Relaxed structures: R-3m RbTmS2(0001) on I-42d AgGaSe2(101)

8 cells of RbTmS2(0001) on 3 of AgGaSe2(101), with [1-100] along [11-1]; the film is strained by +3.7% and −1.7% in the plane and −0.9% along its normal. The learned potential PET-MAD placed the film on the substrate, for up to three pairs of terminations. DFT then relaxed up to 6 Å on each side of the interface, with the rest of the substrate held and the rest of the film rigid, and the same atoms of each slab alone.

The interface (30 Ag, 30 Ga, 24 Rb, 48 S, 60 Se and 24 Tm atoms), relaxed in r2SCAN+rVV10:
216
Lattice="-2.9908 6.2408 0 -14.9538 -6.2408 0 0 0 64" pbc="T T F"
Se -14.061 0.16 7.102
Se -8.079 0.16 7.102
Se -2.098 0.16 7.102
Ag -12.154 -1.287 7.648
Ag -6.172 -1.287 7.648
Ag -3.182 4.954 7.648
Ag -15.261 -4.776 8.435
Ag -12.27 1.465 8.435
Ag -6.289 1.465 8.435
Se -16.313 -2.357 8.928
Se -10.332 -2.358 8.928
Se -7.341 3.883 8.928
Ga -14.873 -0.385 9.263
Ga -8.891 -0.385 9.263
Ga -2.91 -0.385 9.263
Se -13.243 -4.753 10.037
Se -10.252 1.488 10.037
Se -4.271 1.488 10.037
Ga -11.958 -2.797 10.678
Ga -8.967 3.444 10.678
Ga -2.985 3.444 10.678
Se -13.462 -0.981 11.162
Se -7.48 -0.981 11.162
Se -4.489 5.259 11.162
Ag -14.954 -5.225 11.983
Ag -11.963 1.016 11.983
Ag -5.981 1.016 11.983
Se -10.652 -3.307 12.639
Se -7.661 2.934 12.639
Se -1.679 2.934 12.639
Ag -14.954 -1.388 13.296
Ag -8.972 -1.388 13.296
Ag -5.981 4.853 13.296
Se -16.449 0.619 14.113
Se -10.468 0.619 14.113
Se -4.486 0.619 14.113
Ga -11.963 -3.792 14.608
Ga -8.972 2.449 14.608
Ga -2.991 2.449 14.608
Se -13.274 -1.873 15.264
Se -7.293 -1.873 15.264
Se -4.302 4.367 15.264
Ga -14.954 -6.196 15.921
Ga -11.963 0.045 15.921
Ga -5.981 0.045 15.921
Se -10.468 -4.365 16.415
Se -7.477 1.875 16.415
Se -1.495 1.875 16.415
Ag -14.954 -2.359 17.233
Ag -8.972 -2.359 17.233
Ag -5.981 3.882 17.233
Se -16.633 -0.44 17.889
Se -10.652 -0.44 17.889
Se -4.67 -0.44 17.889
Ag -11.963 -4.762 18.546
Ag -8.972 1.478 18.546
Ag -2.991 1.478 18.546
Se -13.458 -2.756 19.363
Se -7.477 -2.756 19.363
Se -4.486 3.485 19.363
Ga -11.963 -0.925 19.858
Ga -5.981 -0.925 19.858
Ga -2.991 5.315 19.858
Se -13.274 0.993 20.514
Se -7.293 0.993 20.514
Se -1.311 0.993 20.514
Ga -14.954 -3.329 21.171
Ga -8.972 -3.329 21.171
Ga -5.981 2.912 21.171
Se -16.449 -1.499 21.665
Se -10.468 -1.499 21.665
Se -4.486 -1.499 21.665
Ag -14.954 0.508 22.483
Ag -8.972 0.508 22.483
Ag -2.991 0.508 22.483
Se -13.642 -3.815 23.139
Se -10.652 2.426 23.139
Se -4.67 2.426 23.139
Ag -11.963 -1.896 23.796
Ag -5.981 -1.896 23.796
Ag -2.991 4.345 23.796
Se -13.458 0.111 24.613
Se -7.477 0.111 24.613
Se -1.495 0.111 24.613
Ga -14.954 -4.3 25.108
Ga -11.963 1.941 25.108
Ga -5.981 1.941 25.108
Se -16.265 -2.381 25.764
Se -10.284 -2.381 25.764
Se -7.293 3.86 25.764
Ga -14.954 -0.463 26.42
Ga -8.972 -0.463 26.42
Ga -2.991 -0.463 26.42
Se -13.458 -4.873 26.915
Se -10.468 1.368 26.915
Se -4.486 1.368 26.915
Ag -11.952 -2.878 27.774
Ag -8.927 3.354 27.831
Ag -2.908 3.306 27.92
Se -13.603 -0.906 28.347
Se -7.664 -0.935 28.396
Se -4.713 5.271 28.385
Ag -14.725 -5.585 29.122
Ag -11.728 0.78 29.152
Ag -5.756 0.777 29.155
Se -10.288 -3.377 29.745
Se -7.303 2.87 29.836
Se -16.158 -3.471 29.872
Ga -14.899 -1.471 30.298
Ga -8.945 -1.403 30.396
Ga -5.979 4.903 30.448
Ga -3.588 2.551 30.456
Ga -12.237 -3.856 30.963
Ga -9.327 2.536 30.952
Se -16.236 0.287 31.265
Se -10.291 0.387 31.296
Se -4.348 0.384 31.323
Se -13.295 -2.064 31.981
Se -4.3 4.254 31.965
Se -7.47 -2.062 32.14
Rb -15.727 -2.461 34.627
Rb -11.885 -0.776 34.728
Rb -8.18 0.609 34.679
Rb -4.46 2.092 34.68
S -13.371 -2.724 36.783
S -9.618 -1.181 36.825
S -16.724 -0.413 36.813
S -5.898 0.354 36.821
S -12.989 1.168 36.846
S -2.15 1.93 36.801
S -9.249 2.692 36.81
S -5.509 4.248 36.807
Tm -14.753 -4.587 38.191
Tm -11.031 -3.023 38.212
Tm -7.274 -1.486 38.22
Tm -14.403 -0.657 38.23
Tm -3.529 0.074 38.207
Tm -6.915 2.451 38.234
Tm -3.179 4.016 38.224
Tm -10.653 0.904 38.255
S -12.426 -4.827 39.674
S -8.682 -3.272 39.688
S -15.773 -2.512 39.672
S -4.934 -1.722 39.677
S -12.04 -0.948 39.684
S -1.199 -0.153 39.668
S -8.292 0.605 39.686
S -4.552 2.162 39.672
Rb -13.464 -2.775 42.007
Rb -9.726 -1.215 42.007
Rb -16.829 -0.435 42.007
Rb -5.988 0.345 42.007
Rb -13.091 1.125 42.007
Rb -2.249 1.905 42.007
Rb -9.352 2.685 42.007
Rb -5.614 4.246 42.007
S -14.82 -4.592 44.337
S -11.082 -3.032 44.337
S -7.344 -1.472 44.337
S -14.447 -0.692 44.337
S -3.605 0.088 44.337
S -10.708 0.868 44.337
S -6.97 2.429 44.337
S -3.231 3.989 44.337
Tm -12.468 -4.856 45.774
Tm -8.729 -3.295 45.774
Tm -15.832 -2.515 45.774
Tm -4.991 -1.735 45.774
Tm -12.094 -0.955 45.774
Tm -1.252 -0.175 45.774
Tm -8.355 0.605 45.774
Tm -4.617 2.165 45.774
S -13.478 -2.779 47.211
S -9.74 -1.218 47.211
S -16.843 -0.438 47.211
S -6.001 0.342 47.211
S -13.104 1.122 47.211
S -2.263 1.902 47.211
S -9.366 2.682 47.211
S -5.628 4.242 47.211
Rb -14.835 -4.596 49.541
Rb -11.097 -3.035 49.541
Rb -7.358 -1.475 49.541
Rb -14.461 -0.695 49.541
Rb -3.62 0.085 49.541
Rb -10.723 0.865 49.541
Rb -6.984 2.425 49.541
Rb -3.246 3.986 49.541
S -12.51 -4.879 51.853
S -8.771 -3.319 51.853
S -15.887 -2.514 51.854
S -5.033 -1.759 51.853
S -12.149 -0.953 51.854
S -1.294 -0.199 51.853
S -8.411 0.607 51.854
S -4.672 2.167 51.854
Tm -13.527 -2.804 53.329
Tm -9.789 -1.244 53.329
Tm -6.05 0.316 53.329
Tm -2.312 1.876 53.329
Tm -16.905 -0.43 53.367
Tm -13.166 1.13 53.367
Tm -9.428 2.69 53.367
Tm -5.689 4.25 53.367
S -14.934 -4.613 54.815
S -11.196 -3.053 54.815
S -7.457 -1.492 54.815
S -14.549 -0.72 54.836
S -3.719 0.068 54.815
S -10.81 0.841 54.836
S -7.072 2.401 54.836
S -3.333 3.961 54.836
Rb -15.962 -2.569 56.891
Rb -12.224 -1.009 56.891
Rb -8.486 0.552 56.891
Rb -4.747 2.112 56.891

The strained slab of R-3m RbTmS2(0001) alone (24 Rb, 48 S and 24 Tm atoms), relaxed in r2SCAN+rVV10:
96
Lattice="-2.9908 6.2408 0 -14.9538 -6.2408 0 0 0 35.84" pbc="T T F"
Rb -15.715 -2.477 6.923
Rb -11.975 -0.915 6.923
Rb -8.241 0.644 6.924
Rb -4.502 2.206 6.923
S -13.395 -2.761 8.928
S -9.657 -1.202 8.93
S -16.757 -0.419 8.942
S -5.919 0.359 8.928
S -13.018 1.141 8.943
S -2.18 1.919 8.928
S -9.28 2.701 8.943
S -5.542 4.262 8.943
Tm -14.774 -4.609 10.361
Tm -11.036 -3.049 10.362
Tm -7.297 -1.488 10.362
Tm -14.42 -0.666 10.385
Tm -3.559 0.072 10.361
Tm -10.681 0.895 10.386
Tm -6.943 2.455 10.386
Tm -3.204 4.015 10.385
S -12.443 -4.841 11.814
S -8.704 -3.28 11.814
S -15.795 -2.522 11.81
S -4.965 -1.72 11.814
S -12.056 -0.962 11.811
S -1.227 -0.16 11.813
S -8.318 0.598 11.811
S -4.579 2.158 11.811
Rb -13.486 -2.782 14.155
Rb -9.748 -1.222 14.155
Rb -16.851 -0.442 14.155
Rb -6.009 0.338 14.155
Rb -13.112 1.118 14.155
Rb -2.271 1.899 14.155
Rb -9.374 2.679 14.155
Rb -5.635 4.239 14.155
S -14.842 -4.599 16.485
S -11.104 -3.039 16.485
S -7.365 -1.479 16.485
S -14.468 -0.698 16.485
S -3.627 0.082 16.485
S -10.73 0.862 16.485
S -6.991 2.422 16.485
S -3.253 3.982 16.485
Tm -12.489 -4.862 17.922
Tm -8.751 -3.302 17.922
Tm -15.854 -2.522 17.922
Tm -5.012 -1.742 17.922
Tm -12.115 -0.962 17.922
Tm -1.274 -0.182 17.922
Tm -8.377 0.598 17.922
Tm -4.638 2.159 17.922
S -13.5 -2.785 19.359
S -9.761 -1.225 19.359
S -16.864 -0.445 19.359
S -6.023 0.335 19.359
S -13.126 1.115 19.359
S -2.285 1.895 19.359
S -9.387 2.675 19.359
S -5.649 4.236 19.359
Rb -14.857 -4.602 21.69
Rb -11.118 -3.042 21.69
Rb -7.38 -1.482 21.69
Rb -14.483 -0.702 21.69
Rb -3.641 0.078 21.69
Rb -10.744 0.858 21.69
Rb -7.006 2.419 21.69
Rb -3.268 3.979 21.69
S -12.531 -4.886 24.002
S -8.793 -3.326 24.002
S -15.909 -2.52 24.002
S -5.055 -1.766 24.002
S -12.171 -0.96 24.002
S -1.316 -0.205 24.002
S -8.432 0.6 24.002
S -4.694 2.16 24.002
Tm -13.549 -2.811 25.477
Tm -9.81 -1.251 25.477
Tm -16.926 -0.437 25.515
Tm -6.072 0.309 25.477
Tm -13.188 1.123 25.515
Tm -2.333 1.869 25.477
Tm -9.45 2.683 25.515
Tm -5.711 4.244 25.515
S -14.956 -4.619 26.963
S -11.217 -3.059 26.963
S -7.479 -1.499 26.963
S -14.57 -0.726 26.984
S -3.741 0.061 26.963
S -10.832 0.834 26.984
S -7.093 2.394 26.984
S -3.355 3.954 26.984
Rb -15.984 -2.576 29.04
Rb -12.245 -1.015 29.04
Rb -8.507 0.545 29.04
Rb -4.769 2.105 29.04

The interface (30 Ag, 30 Ga, 24 Rb, 48 S, 60 Se and 24 Tm atoms), relaxed in r2SCAN+rVV10:
216
Lattice="-2.9908 6.2408 0 -14.9538 -6.2408 0 0 0 64" pbc="T T F"
Se -16.352 -2.275 7.161
Se -10.371 -2.275 7.161
Se -7.38 3.966 7.161
Se -13.336 -4.644 7.981
Se -10.345 1.597 7.981
Se -4.364 1.597 7.981
Ga -15.307 -0.515 8.251
Ga -9.325 -0.515 8.251
Ga -3.344 -0.515 8.251
Ga -11.962 -2.857 8.836
Ga -8.971 3.384 8.836
Ga -2.99 3.384 8.836
Se -13.319 -0.884 9.465
Se -7.338 -0.884 9.465
Se -4.347 5.357 9.465
Ag -14.793 -5.023 10.137
Ag -11.802 1.218 10.137
Ag -5.821 1.218 10.137
Se -10.681 -3.306 10.855
Se -7.69 2.935 10.855
Se -1.709 2.935 10.855
Ag -14.954 -1.395 11.476
Ag -8.972 -1.395 11.476
Ag -5.982 4.845 11.476
Se -16.449 0.619 12.331
Se -10.468 0.619 12.331
Se -4.486 0.619 12.331
Ga -11.963 -3.792 12.826
Ga -8.972 2.449 12.826
Ga -2.991 2.449 12.826
Se -13.274 -1.873 13.482
Se -7.293 -1.873 13.482
Se -4.302 4.367 13.482
Ga -14.954 -6.196 14.138
Ga -11.963 0.045 14.138
Ga -5.981 0.045 14.138
Se -10.468 -4.365 14.633
Se -7.477 1.875 14.633
Se -1.495 1.875 14.633
Ag -14.954 -2.359 15.451
Ag -8.972 -2.359 15.451
Ag -5.981 3.882 15.451
Se -16.633 -0.44 16.107
Se -10.652 -0.44 16.107
Se -4.67 -0.44 16.107
Ag -11.963 -4.762 16.763
Ag -8.972 1.478 16.763
Ag -2.991 1.478 16.763
Se -13.458 -2.756 17.581
Se -7.477 -2.756 17.581
Se -4.486 3.485 17.581
Ga -11.963 -0.925 18.076
Ga -5.981 -0.925 18.076
Ga -2.991 5.315 18.076
Se -13.274 0.993 18.732
Se -7.293 0.993 18.732
Se -1.311 0.993 18.732
Ga -14.954 -3.329 19.388
Ga -8.972 -3.329 19.388
Ga -5.981 2.912 19.388
Se -16.449 -1.499 19.883
Se -10.468 -1.499 19.883
Se -4.486 -1.499 19.883
Ag -14.954 0.508 20.701
Ag -8.972 0.508 20.701
Ag -2.991 0.508 20.701
Se -13.642 -3.815 21.357
Se -10.652 2.426 21.357
Se -4.67 2.426 21.357
Ag -11.963 -1.896 22.013
Ag -5.981 -1.896 22.013
Ag -2.991 4.345 22.013
Se -13.458 0.111 22.831
Se -7.477 0.111 22.831
Se -1.495 0.111 22.831
Ga -14.954 -4.3 23.326
Ga -11.963 1.941 23.326
Ga -5.981 1.941 23.326
Se -16.265 -2.381 23.982
Se -10.284 -2.381 23.982
Se -7.293 3.86 23.982
Ga -14.954 -0.463 24.638
Ga -8.972 -0.463 24.638
Ga -2.991 -0.463 24.638
Se -13.458 -4.873 25.133
Se -10.468 1.368 25.133
Se -4.486 1.368 25.133
Ag -11.963 -2.867 25.951
Ag -8.972 3.374 25.951
Ag -2.991 3.374 25.951
Se -13.642 -0.948 26.607
Se -7.661 -0.948 26.607
Se -4.67 5.293 26.607
Ag -11.968 0.959 27.241
Ag -14.942 -5.273 27.276
Ag -5.927 0.92 27.294
Se -10.488 -3.294 28.095
Se -7.454 2.944 28.059
Se -1.489 2.981 28.116
Ga -8.992 -1.472 28.543
Ga -14.959 -1.421 28.576
Ga -5.959 4.779 28.568
Se -10.326 0.447 29.218
Se -4.21 0.505 29.249
Se -16.256 0.524 29.274
Ga -8.943 2.322 29.863
Ga -11.91 -3.816 29.987
Ga -2.843 2.375 30.04
Se -7.353 -1.954 30.286
Se -13.356 -1.856 30.366
Se -4.336 4.322 30.351
Ag -6.223 0.366 30.801
Ag -0.291 0.478 30.918
Ag -12.318 0.578 30.879
Ag -6.189 3.129 31.436
Ag -15.071 -3.021 31.713
Ag -9.124 -2.899 31.712
Se -8.109 1.681 31.986
Se -11.095 -4.278 32.174
Se -2.074 1.82 32.228
Rb -10.587 1.333 34.641
Rb -3.161 4.481 34.635
Rb -14.325 -0.344 34.667
Rb -6.846 3.027 34.805
S -12.39 -4.411 36.725
S -8.646 -2.826 36.744
S -15.781 -2.068 36.744
S -12.015 -0.494 36.739
S -4.922 -1.233 36.826
S -1.187 0.285 36.767
S -8.286 1.094 36.766
S -4.534 2.65 36.792
Tm -13.4 -2.349 38.149
Tm -9.67 -0.77 38.156
Tm -16.784 0.038 38.174
Tm -5.94 0.809 38.198
Tm -13.052 1.599 38.162
Tm -2.191 2.346 38.175
Tm -9.325 3.174 38.202
Tm -5.566 4.74 38.228
S -14.798 -4.133 39.62
S -11.074 -2.577 39.609
S -7.35 -1.002 39.638
S -14.422 -0.256 39.604
S -10.699 1.311 39.62
S -6.957 2.886 39.649
S -3.199 4.441 39.639
S -3.592 0.565 39.655
Rb -12.492 -4.407 41.962
Rb -8.754 -2.847 41.962
Rb -15.857 -2.067 41.962
Rb -5.015 -1.287 41.962
Rb -12.118 -0.507 41.962
Rb -1.277 0.273 41.962
Rb -8.38 1.054 41.962
Rb -4.641 2.614 41.962
S -13.474 -2.324 44.292
S -9.736 -0.763 44.292
S -16.839 0.017 44.292
S -5.997 0.797 44.292
S -13.101 1.577 44.292
S -2.259 2.357 44.292
S -9.362 3.137 44.292
S -5.624 4.697 44.292
Tm -14.86 -4.147 45.729
Tm -11.121 -2.587 45.729
Tm -7.383 -1.027 45.729
Tm -14.486 -0.247 45.729
Tm -3.645 0.534 45.729
Tm -10.748 1.314 45.729
Tm -7.009 2.874 45.729
Tm -3.271 4.434 45.729
S -12.506 -4.41 47.166
S -8.768 -2.85 47.166
S -15.87 -2.07 47.166
S -5.029 -1.29 47.166
S -12.132 -0.51 47.166
S -1.291 0.27 47.166
S -8.394 1.05 47.166
S -4.655 2.611 47.166
Rb -13.489 -2.327 49.497
Rb -9.751 -0.767 49.497
Rb -16.854 0.013 49.497
Rb -6.012 0.794 49.497
Rb -13.115 1.574 49.497
Rb -2.274 2.354 49.497
Rb -9.377 3.134 49.497
Rb -5.638 4.694 49.497
S -14.902 -4.171 51.809
S -11.164 -2.611 51.809
S -7.425 -1.05 51.809
S -14.541 -0.245 51.809
S -3.687 0.51 51.809
S -10.803 1.315 51.809
S -7.064 2.876 51.809
S -3.326 4.436 51.809
Tm -12.568 -4.402 53.322
Tm -8.829 -2.842 53.322
Tm -15.92 -2.096 53.284
Tm -5.091 -1.282 53.322
Tm -12.181 -0.536 53.284
Tm -1.353 0.278 53.322
Tm -8.443 1.024 53.284
Tm -4.704 2.585 53.284
S -13.588 -2.344 54.77
S -9.85 -0.784 54.77
S -16.941 -0.011 54.791
S -6.111 0.776 54.77
S -13.203 1.549 54.791
S -2.373 2.337 54.77
S -9.464 3.109 54.791
S -5.726 4.67 54.791
Rb -14.616 -0.3 56.847
Rb -10.878 1.26 56.847
Rb -7.139 2.82 56.847
Rb -3.401 4.381 56.847
